Relaxed structures: P4/mbm V3B2(100) on I-42d ZnSnAs2(100)

4 cells of V3B2(100) on 1 of ZnSnAs2(100), with [010] along [010]; the film is strained by +2.7% and −2.5% in the plane and +0.2% along its normal. The learned potential PET-MAD placed the film on the substrate, for up to three pairs of terminations. DFT then relaxed up to 6 Å on each side of the interface, with the rest of the substrate held and the rest of the film rigid, and the same atoms of each slab alone.

The interface (32 As, 32 B, 16 Sn, 48 V and 16 Zn atoms), relaxed in r2SCAN+rVV10:
144
Lattice="5.8506 0 0 0 11.709 0 0 0 48" pbc="T T F"
Sn 5.369 6.289 6.729
Zn 5.843 0.044 8.387
As 1.626 1.674 8.509
As 4.205 10.082 8.53
As 4.992 4.964 8.927
As 0.973 6.69 8.907
Sn 2.871 0.051 10.138
Zn 0.171 2.835 10.108
Zn 3.015 5.795 10.201
Sn 5.757 8.783 10.22
As 1.502 4.369 11.517
As 4.541 1.495 11.608
As 4.187 7.327 11.707
As 1.461 10.225 11.777
Zn 0 0 13.109
Sn 2.925 2.927 13.109
Sn 0 5.854 13.109
Zn 2.925 8.782 13.109
As 4.388 10.245 14.434
As 1.325 1.464 14.572
As 1.6 7.318 14.572
As 4.388 4.391 14.709
Sn 2.925 0 16.034
Zn 0 2.927 16.034
Zn 2.925 5.854 16.034
Sn 0 8.782 16.034
As 1.463 4.391 17.359
As 4.526 1.464 17.497
As 4.25 7.318 17.497
As 1.463 10.245 17.635
Zn 0 0 18.96
Sn 2.925 2.927 18.96
Sn 0 5.854 18.96
Zn 2.925 8.782 18.96
As 4.388 10.245 20.285
As 1.325 1.464 20.422
As 1.6 7.318 20.422
As 4.388 4.391 20.56
Sn 2.925 0 21.885
Zn 0 2.927 21.885
Zn 2.925 5.854 21.885
Sn 0 8.782 21.885
As 1.463 4.391 23.21
As 4.526 1.464 23.348
As 4.25 7.318 23.348
As 1.463 10.245 23.485
Zn 0 0 24.81
Sn 2.925 2.927 24.81
Sn 0 5.854 24.81
Zn 2.925 8.782 24.81
As 4.397 10.218 26.143
As 1.329 1.489 26.248
As 1.582 7.35 26.269
As 4.371 4.379 26.435
Sn 3.059 0.133 27.73
Zn 0.166 3.082 27.689
Zn 2.793 5.789 27.652
Sn 0.005 8.798 27.798
As 5.221 1.147 29.053
As 1.176 4.752 29.19
As 4.428 6.964 29.195
As 1.435 10.445 29.36
Sn 2.987 2.795 29.906
Zn 3.018 8.707 30.184
V 5.795 2.823 30.89
V 5.724 5.707 30.942
V 5.767 8.663 30.909
V 5.771 11.532 30.973
B 4.157 1.243 31.346
B 4.165 4.278 31.337
B 4.085 7.142 31.321
B 4.194 10.127 31.347
V 1.815 1.276 31.828
V 1.817 4.296 31.834
V 1.773 7.128 31.855
V 1.822 10.112 31.855
B 5.438 1.328 32.522
B 5.417 4.232 32.544
B 5.394 7.188 32.509
B 5.422 10.078 32.574
V 3.693 2.775 32.861
V 3.676 5.702 32.901
V 3.677 8.636 32.876
V 3.691 11.553 32.905
V 0.788 2.777 33.692
V 0.774 5.707 33.691
V 0.777 8.626 33.699
V 0.786 11.563 33.705
B 2.46 1.316 34.074
B 2.454 4.237 34.075
B 2.45 7.17 34.077
B 2.45 10.093 34.084
V 4.747 1.315 34.727
V 4.738 4.234 34.732
V 4.738 7.168 34.721
V 4.738 10.093 34.744
B 1.167 1.316 35.353
B 1.165 4.241 35.352
B 1.161 7.165 35.357
B 1.166 10.093 35.359
V 2.856 2.777 35.728
V 2.853 5.703 35.735
V 2.852 8.63 35.733
V 2.855 11.559 35.737
V 5.778 2.776 36.554
V 5.778 5.703 36.554
V 5.778 8.631 36.554
V 5.778 11.558 36.554
B 4.096 1.313 36.945
B 4.096 4.241 36.945
B 4.096 7.168 36.945
B 4.096 10.095 36.945
V 1.818 1.312 37.555
V 1.818 4.24 37.555
V 1.818 7.167 37.555
V 1.818 10.094 37.555
B 5.383 1.314 38.222
B 5.383 4.241 38.222
B 5.383 7.168 38.222
B 5.383 10.095 38.222
V 3.72 2.777 38.598
V 3.72 5.704 38.598
V 3.72 8.631 38.598
V 3.72 11.558 38.598
V 0.774 2.778 39.379
V 0.774 5.705 39.379
V 0.774 8.632 39.379
V 0.774 11.559 39.379
B 2.513 1.313 39.744
B 2.513 4.24 39.744
B 2.513 7.168 39.744
B 2.513 10.095 39.744
V 4.752 1.308 40.53
V 4.752 4.235 40.53
V 4.752 7.162 40.53
V 4.752 10.09 40.53
B 1.243 1.313 40.923
B 1.243 4.24 40.923
B 1.243 7.167 40.923
B 1.243 10.094 40.923
V 2.724 2.774 41.309
V 2.724 5.702 41.309
V 2.724 8.629 41.309
V 2.724 11.556 41.309

The strained slab of P4/mbm V3B2(100) alone (32 B and 48 V atoms), relaxed in r2SCAN+rVV10:
80
Lattice="5.8506 0 0 0 11.709 0 0 0 24" pbc="T T F"
V 5.699 2.782 6.829
V 5.699 5.709 6.83
V 5.699 8.636 6.829
V 5.7 11.563 6.83
B 4.202 1.318 7.21
B 4.202 4.245 7.21
B 4.201 7.173 7.21
B 4.202 10.1 7.21
V 1.814 1.318 7.618
V 1.814 4.245 7.618
V 1.814 7.173 7.618
V 1.814 10.1 7.618
B 5.457 1.318 8.412
B 5.456 4.245 8.412
B 5.456 7.173 8.412
B 5.457 10.1 8.412
V 3.694 2.782 8.747
V 3.694 5.709 8.747
V 3.694 8.636 8.747
V 3.694 11.563 8.747
V 0.804 2.782 9.544
V 0.804 5.709 9.543
V 0.804 8.636 9.543
V 0.804 11.563 9.544
B 2.461 1.318 9.919
B 2.461 4.245 9.919
B 2.461 7.173 9.919
B 2.461 10.1 9.919
V 4.748 1.318 10.577
V 4.748 4.245 10.577
V 4.748 7.173 10.577
V 4.748 10.1 10.577
B 1.178 1.318 11.199
B 1.178 4.245 11.199
B 1.178 7.173 11.199
B 1.178 10.1 11.199
V 2.865 2.782 11.586
V 2.865 5.709 11.586
V 2.865 8.636 11.586
V 2.865 11.564 11.586
V 5.787 2.782 12.404
V 5.787 5.709 12.404
V 5.787 8.636 12.404
V 5.787 11.563 12.404
B 4.105 1.319 12.794
B 4.105 4.246 12.794
B 4.105 7.173 12.794
B 4.105 10.101 12.794
V 1.827 1.318 13.405
V 1.827 4.245 13.405
V 1.827 7.172 13.405
V 1.827 10.1 13.405
B 5.391 1.319 14.072
B 5.391 4.246 14.072
B 5.391 7.173 14.072
B 5.391 10.101 14.072
V 3.729 2.782 14.447
V 3.729 5.709 14.447
V 3.729 8.637 14.447
V 3.729 11.564 14.447
V 0.783 2.783 15.229
V 0.783 5.71 15.229
V 0.783 8.637 15.229
V 0.783 11.565 15.229
B 2.522 1.319 15.593
B 2.522 4.246 15.593
B 2.522 7.173 15.593
B 2.522 10.1 15.593
V 4.761 1.313 16.379
V 4.761 4.241 16.379
V 4.761 7.168 16.379
V 4.761 10.095 16.379
B 1.252 1.318 16.772
B 1.252 4.245 16.772
B 1.252 7.173 16.772
B 1.252 10.1 16.772
V 2.733 2.78 17.159
V 2.733 5.707 17.159
V 2.733 8.634 17.159
V 2.733 11.562 17.159

The interface (32 As, 32 B, 16 Sn, 48 V and 16 Zn atoms), relaxed in r2SCAN+rVV10:
144
Lattice="5.8506 0 0 0 11.709 0 0 0 48" pbc="T T F"
As 1.032 0.709 6.899
As 5.17 10.6 6.924
Sn 3.039 11.505 8.444
Sn 0.461 8.628 8.46
Zn 0.359 2.326 8.592
Zn 2.297 6.576 8.869
As 1.407 4.38 9.625
As 4.421 1.465 9.931
As 4.326 7.476 9.851
As 1.544 10.243 10.198
Sn 5.789 5.855 11.314
Zn 5.836 0.019 11.361
Sn 2.889 2.984 11.356
Zn 2.964 8.775 11.428
As 4.388 10.245 12.689
As 1.325 1.464 12.826
As 1.6 7.318 12.826
As 4.388 4.391 12.964
Sn 2.925 0 14.289
Zn 0 2.927 14.289
Zn 2.925 5.854 14.289
Sn 0 8.782 14.289
As 1.463 4.391 15.614
As 4.526 1.464 15.752
As 4.25 7.318 15.752
As 1.463 10.245 15.889
Zn 0 0 17.214
Sn 2.925 2.927 17.214
Sn 0 5.854 17.214
Zn 2.925 8.782 17.214
As 4.388 10.245 18.539
As 1.325 1.464 18.677
As 1.6 7.318 18.677
As 4.388 4.391 18.815
Sn 2.925 0 20.14
Zn 0 2.927 20.14
Zn 2.925 5.854 20.14
Sn 0 8.782 20.14
As 1.463 4.391 21.465
As 4.526 1.464 21.602
As 4.25 7.318 21.602
As 1.463 10.245 21.74
Zn 0 0 23.065
Sn 2.925 2.927 23.065
Sn 0 5.854 23.065
Zn 2.925 8.782 23.065
As 4.388 10.245 24.39
As 1.325 1.464 24.528
As 1.6 7.318 24.528
As 4.388 4.391 24.665
Sn 2.921 0.024 25.992
Zn 5.814 2.85 25.959
Zn 2.941 5.928 25.978
Sn 0.028 8.771 26.024
As 1.438 4.381 27.118
As 4.591 1.366 27.519
As 4.333 7.239 27.523
As 1.523 10.245 27.616
Sn 3.299 3.376 28.59
Zn 3.475 9.213 28.708
Sn 5.663 5.337 28.892
Zn 5.546 11.18 28.982
As 1.367 1.521 30.065
As 1.466 7.455 30.053
V 4.097 1.502 30.687
V 4.069 7.437 30.677
V 4.109 4.499 30.83
V 4.105 10.379 30.859
B 2.481 3.075 31.123
B 2.524 5.934 31.115
B 2.523 8.972 31.117
B 2.506 0.071 31.163
V 0.139 3.061 31.63
V 0.152 5.958 31.629
V 0.141 8.929 31.612
V 0.121 0.073 31.655
B 3.763 3.003 32.336
B 3.752 0.148 32.396
B 3.765 5.999 32.358
B 3.766 8.869 32.356
V 2.044 1.578 32.716
V 2.034 4.507 32.692
V 2.042 7.432 32.699
V 2.03 10.356 32.722
V 4.979 1.58 33.524
V 4.974 4.504 33.511
V 4.977 7.434 33.516
V 4.97 10.358 33.525
B 0.794 0.116 33.9
B 0.795 3.043 33.886
B 0.797 5.973 33.886
B 0.793 8.892 33.886
V 3.087 3.042 34.537
V 3.083 5.975 34.546
V 3.082 8.894 34.546
V 3.079 0.117 34.559
B 5.358 0.114 35.176
B 5.358 3.045 35.168
B 5.359 5.968 35.166
B 5.358 8.895 35.17
V 1.199 4.507 35.547
V 1.194 7.432 35.547
V 1.194 1.579 35.551
V 1.193 10.359 35.554
V 4.119 1.579 36.371
V 4.119 4.506 36.371
V 4.119 7.433 36.371
V 4.119 10.36 36.371
B 2.437 0.116 36.762
B 2.437 3.043 36.762
B 2.437 5.97 36.762
B 2.437 8.898 36.762
V 0.159 0.115 37.372
V 0.159 3.042 37.372
V 0.159 5.969 37.372
V 0.159 8.896 37.372
B 3.723 0.116 38.039
B 3.723 3.043 38.039
B 3.723 5.971 38.039
B 3.723 8.898 38.039
V 2.061 1.579 38.415
V 2.061 4.506 38.415
V 2.061 7.434 38.415
V 2.061 10.361 38.415
V 4.966 1.58 39.196
V 4.966 4.507 39.196
V 4.966 7.434 39.196
V 4.966 10.362 39.196
B 0.854 0.116 39.561
B 0.854 3.043 39.561
B 0.854 5.97 39.561
B 0.854 8.897 39.561
V 3.093 0.111 40.347
V 3.093 3.038 40.347
V 3.093 5.965 40.347
V 3.093 8.892 40.347
B 5.434 0.115 40.74
B 5.434 3.042 40.74
B 5.434 5.97 40.74
B 5.434 8.897 40.74
V 1.065 1.577 41.126
V 1.065 4.504 41.126
V 1.065 7.431 41.126
V 1.065 10.358 41.126

The interface (32 As, 32 B, 16 Sn, 48 V and 16 Zn atoms), relaxed in r2SCAN+rVV10:
144
Lattice="5.8506 0 0 0 11.709 0 0 0 48" pbc="T T F"
Sn 5.369 6.289 6.61
Zn 5.843 0.044 8.268
As 1.626 1.674 8.39
As 4.205 10.082 8.411
As 4.992 4.964 8.807
As 0.973 6.69 8.787
Sn 2.871 0.051 10.019
Zn 0.171 2.835 9.989
Zn 3.015 5.795 10.082
Sn 5.757 8.783 10.101
As 1.502 4.369 11.398
As 4.541 1.495 11.489
As 4.187 7.327 11.588
As 1.461 10.225 11.658
Zn 0 0 12.99
Sn 2.925 2.927 12.99
Sn 0 5.854 12.99
Zn 2.925 8.782 12.99
As 4.388 10.245 14.315
As 1.325 1.464 14.452
As 1.6 7.318 14.452
As 4.388 4.391 14.59
Sn 2.925 0 15.915
Zn 0 2.927 15.915
Zn 2.925 5.854 15.915
Sn 0 8.782 15.915
As 1.463 4.391 17.24
As 4.526 1.464 17.378
As 4.25 7.318 17.378
As 1.463 10.245 17.515
Zn 0 0 18.84
Sn 2.925 2.927 18.84
Sn 0 5.854 18.84
Zn 2.925 8.782 18.84
As 4.388 10.245 20.165
As 1.325 1.464 20.303
As 1.6 7.318 20.303
As 4.388 4.391 20.441
Sn 2.925 0 21.766
Zn 0 2.927 21.766
Zn 2.925 5.854 21.766
Sn 0 8.782 21.766
As 1.463 4.391 23.091
As 4.526 1.464 23.228
As 4.25 7.318 23.228
As 1.463 10.245 23.366
Zn 0 0 24.691
Sn 2.925 2.927 24.691
Sn 0 5.854 24.691
Zn 2.925 8.782 24.691
As 4.386 10.25 25.985
As 1.585 7.314 26.134
As 1.422 1.417 26.187
As 4.373 4.408 26.306
Zn 0.178 3.023 27.483
Zn 2.815 5.851 27.588
Sn 5.691 8.629 27.562
Sn 3.001 11.59 27.777
As 4.872 1.39 28.85
As 3.979 7.443 29.129
As 0.814 4.633 29.255
As 0.866 10.282 29.399
Sn 3.368 4.201 29.86
Zn 3.329 10.006 30.072
V 5.409 2.776 30.753
V 5.312 5.903 30.842
V 5.372 8.57 30.827
V 5.27 11.675 30.777
B 3.149 11.593 31.639
B 3.159 2.746 31.664
B 3.158 5.763 31.666
B 3.12 8.606 31.711
V 1.44 1.317 31.941
V 1.445 4.256 31.915
V 1.44 10.091 31.897
V 1.418 7.189 31.975
V 4.386 1.323 32.697
V 4.386 4.262 32.713
V 4.379 7.186 32.746
V 4.36 10.091 32.691
B 0.202 2.79 33.045
B 0.188 11.568 33.038
B 0.191 5.718 33.059
B 0.186 8.651 33.066
V 2.446 2.785 33.729
V 2.438 5.711 33.736
V 2.444 11.569 33.723
V 2.434 8.641 33.762
B 4.749 2.793 34.352
B 4.743 5.707 34.371
B 4.742 8.658 34.371
B 4.74 11.567 34.35
V 0.573 4.249 34.746
V 0.567 1.326 34.752
V 0.561 7.179 34.772
V 0.568 10.111 34.75
V 3.504 1.324 35.541
V 3.501 4.25 35.547
V 3.499 10.11 35.547
V 3.5 7.179 35.552
B 1.812 2.787 35.938
B 1.811 5.716 35.944
B 1.808 8.645 35.95
B 1.812 11.575 35.938
V 5.387 2.789 36.584
V 5.387 5.716 36.584
V 5.387 8.643 36.584
V 5.387 11.57 36.584
B 3.107 2.791 37.201
B 3.107 5.718 37.201
B 3.107 8.645 37.201
B 3.107 11.572 37.201
V 1.41 1.326 37.605
V 1.41 4.253 37.605
V 1.41 7.181 37.605
V 1.41 10.108 37.605
V 4.362 1.326 38.382
V 4.362 4.253 38.382
V 4.362 7.181 38.382
V 4.362 10.108 38.382
B 0.181 2.79 38.843
B 0.181 5.717 38.843
B 0.181 8.644 38.843
B 0.181 11.572 38.843
V 2.457 2.788 39.381
V 2.457 5.715 39.381
V 2.457 8.643 39.381
V 2.457 11.57 39.381
B 4.685 2.788 40.068
B 4.685 5.715 40.068
B 4.685 8.643 40.068
B 4.685 11.57 40.068
V 0.54 1.327 40.502
V 0.54 4.254 40.502
V 0.54 7.181 40.502
V 0.54 10.108 40.502
V 3.369 1.325 41.173
V 3.369 4.253 41.173
V 3.369 7.18 41.173
V 3.369 10.107 41.173
B 1.853 2.789 41.417
B 1.853 5.716 41.417
B 1.853 8.643 41.417
B 1.853 11.571 41.417

The strained slab of P4/mbm V3B2(100) alone (32 B and 48 V atoms), relaxed in r2SCAN+rVV10:
80
Lattice="5.8506 0 0 0 11.709 0 0 0 24" pbc="T T F"
V 5.282 2.8 6.76
V 5.282 5.727 6.76
V 5.282 8.655 6.76
V 5.282 11.582 6.76
B 3.129 2.801 7.421
B 3.129 5.728 7.421
B 3.129 8.655 7.421
B 3.129 11.582 7.421
V 1.458 1.337 7.726
V 1.458 4.264 7.726
V 1.458 7.191 7.726
V 1.458 10.119 7.726
V 4.4 1.337 8.489
V 4.4 4.264 8.489
V 4.4 7.192 8.489
V 4.4 10.119 8.489
B 0.213 2.801 8.881
B 0.213 5.728 8.881
B 0.213 8.655 8.881
B 0.213 11.582 8.881
V 2.452 2.801 9.543
V 2.452 5.728 9.543
V 2.452 8.655 9.543
V 2.452 11.583 9.543
B 4.754 2.801 10.176
B 4.754 5.728 10.176
B 4.754 8.655 10.176
B 4.754 11.582 10.176
V 0.58 1.337 10.567
V 0.58 4.264 10.567
V 0.58 7.192 10.567
V 0.58 10.119 10.567
V 3.514 1.337 11.352
V 3.514 4.265 11.352
V 3.514 7.192 11.352
V 3.514 10.119 11.352
B 1.828 2.801 11.753
B 1.828 5.728 11.753
B 1.828 8.655 11.753
B 1.828 11.583 11.753
V 5.405 2.8 12.395
V 5.405 5.727 12.395
V 5.405 8.655 12.395
V 5.405 11.582 12.395
B 3.125 2.802 13.012
B 3.125 5.729 13.012
B 3.125 8.656 13.012
B 3.125 11.584 13.012
V 1.428 1.338 13.416
V 1.428 4.265 13.416
V 1.428 7.192 13.416
V 1.428 10.12 13.416
V 4.379 1.338 14.193
V 4.379 4.265 14.193
V 4.379 7.192 14.193
V 4.379 10.12 14.193
B 0.198 2.801 14.654
B 0.198 5.729 14.654
B 0.198 8.656 14.654
B 0.198 11.583 14.654
V 2.474 2.8 15.192
V 2.474 5.727 15.192
V 2.474 8.654 15.192
V 2.474 11.581 15.192
B 4.703 2.8 15.879
B 4.703 5.727 15.879
B 4.703 8.654 15.879
B 4.703 11.581 15.879
V 0.557 1.338 16.313
V 0.557 4.265 16.313
V 0.557 7.193 16.313
V 0.557 10.12 16.313
V 3.387 1.337 16.984
V 3.387 4.264 16.984
V 3.387 7.191 16.984
V 3.387 10.118 16.984
B 1.87 2.8 17.229
B 1.87 5.728 17.229
B 1.87 8.655 17.229
B 1.87 11.582 17.229
